Relaxed structures: MgCrIn5

In MgCrIn5, one Cr atom in 4 was replaced by Mn or Cu. All runs used one cell of 28 atoms, in which the atoms and the lattice relaxed.

MgCrIn5 (P4/mmm), spin-polarized, relaxed in PBEsol:
{"group": "P4/mmm", "cell": {"a": 4.581, "c": 7.63}, "sites": [["Cr", "1b", 0, 0, 0.5], ["In", "1c", 0.5, 0.5, 0], ["In", "4i", 0, 0.5, 0.2926], ["Mg", "1a", 0, 0, 0]]}

Mn substituting for Cr in MgCrIn5 (P4/mmm), 1 in 4, spin-polarized, relaxed in PBEsol:
{"group": "I4/mmm", "cell": {"a": 6.503, "c": 30.256}, "sites": [["Cr", "2b", 0, 0, 0.5], ["Cr", "4e", 0, 0, 0.2431], ["In", "8g", 0, 0.5, 0.1249], ["In", "16m", 0.2389, 0.2389, 0.3017], ["In", "16m", 0.2444, 0.2444, 0.0518], ["Mg", "4e", 0, 0, 0.1329], ["Mg", "4e", 0, 0, 0.3803], ["Mn", "2a", 0, 0, 0]]}

Cu substituting for Cr in MgCrIn5 (P4/mmm), 1 in 4, spin-polarized, relaxed in PBEsol:
{"group": "I4/mmm", "cell": {"a": 6.557, "c": 29.726}, "sites": [["Cr", "2b", 0, 0, 0.5], ["Cr", "4e", 0, 0, 0.2409], ["Cu", "2a", 0, 0, 0], ["In", "8g", 0, 0.5, 0.124], ["In", "16m", 0.2358, 0.2358, 0.3019], ["In", "16m", 0.2426, 0.2426, 0.0514], ["Mg", "4e", 0, 0, 0.1336], ["Mg", "4e", 0, 0, 0.3813]]}
